Relaxed surfaces of ScOI (C2/m)

Miller indices refer to the conventional cell with roughly a = 19.9 Å, b = 3.9 Å, c = 7.2 Å, beta = 93.4°. A slab's termination, or an adsorbate's site, needn't be the most stable one. Unless it was free, the lattice is the bulk crystal's, which may come from another functional.

A (100) slab (8 I, 8 O and 8 Sc atoms), relaxed in r2SCAN+rVV10:
24
Lattice="3.856 0 0 0 7.2002 0 0 0 31.067" pbc="T T F"
I 0 5.976 7.49
I 1.928 2.396 7.86
Sc 0 0.604 9.739
Sc 0 4.193 9.765
O 1.928 0.57 10.602
O 1.928 4.228 10.603
O 0 2.372 10.808
O 0 6.027 10.812
Sc 1.928 2.407 11.645
Sc 1.928 5.994 11.675
I 0 4.196 13.557
I 1.928 0.628 13.92
I 1.928 5.372 17.147
I 0 1.803 17.51
Sc 1.928 0.005 19.392
Sc 1.928 3.593 19.422
O 0 3.628 20.259
O 0 7.173 20.255
O 1.928 1.772 20.464
O 1.928 5.43 20.464
Sc 0 1.807 21.302
Sc 0 5.396 21.328
I 1.928 3.604 23.207
I 0 0.024 23.577

A (100) slab (12 I, 12 O and 12 Sc atoms), relaxed in r2SCAN+rVV10 with the first 12 atoms held:
36
Lattice="3.856 0 0 0 7.2002 0 0 0 40.8064" pbc="T T F"
I 1.928 5.372 17.189
I 0 1.801 17.551
Sc 1.928 0.004 19.435
Sc 1.928 3.593 19.465
O 0 3.628 20.302
O 0 7.171 20.297
O 1.928 1.771 20.505
O 1.928 5.429 20.509
Sc 0 1.806 21.342
Sc 0 5.396 21.371
I 1.928 3.598 23.256
I 0 0.028 23.617
I 0 5.976 7.49
I 1.928 2.396 7.86
Sc 0 0.604 9.739
Sc 0 4.193 9.765
O 1.928 0.57 10.602
O 1.928 4.228 10.603
O 0 2.372 10.808
O 0 6.027 10.812
Sc 1.928 2.407 11.645
Sc 1.928 5.994 11.675
I 0 4.196 13.557
I 1.928 0.628 13.92
I 0 4.771 26.886
I 1.928 1.203 27.25
Sc 0 6.605 29.131
Sc 0 2.993 29.161
O 1.928 3.027 29.999
O 1.928 6.573 29.994
O 0 1.172 30.203
O 0 4.829 30.204
Sc 1.928 1.207 31.041
Sc 1.928 4.796 31.068
I 0 3.003 32.946
I 1.928 6.624 33.316
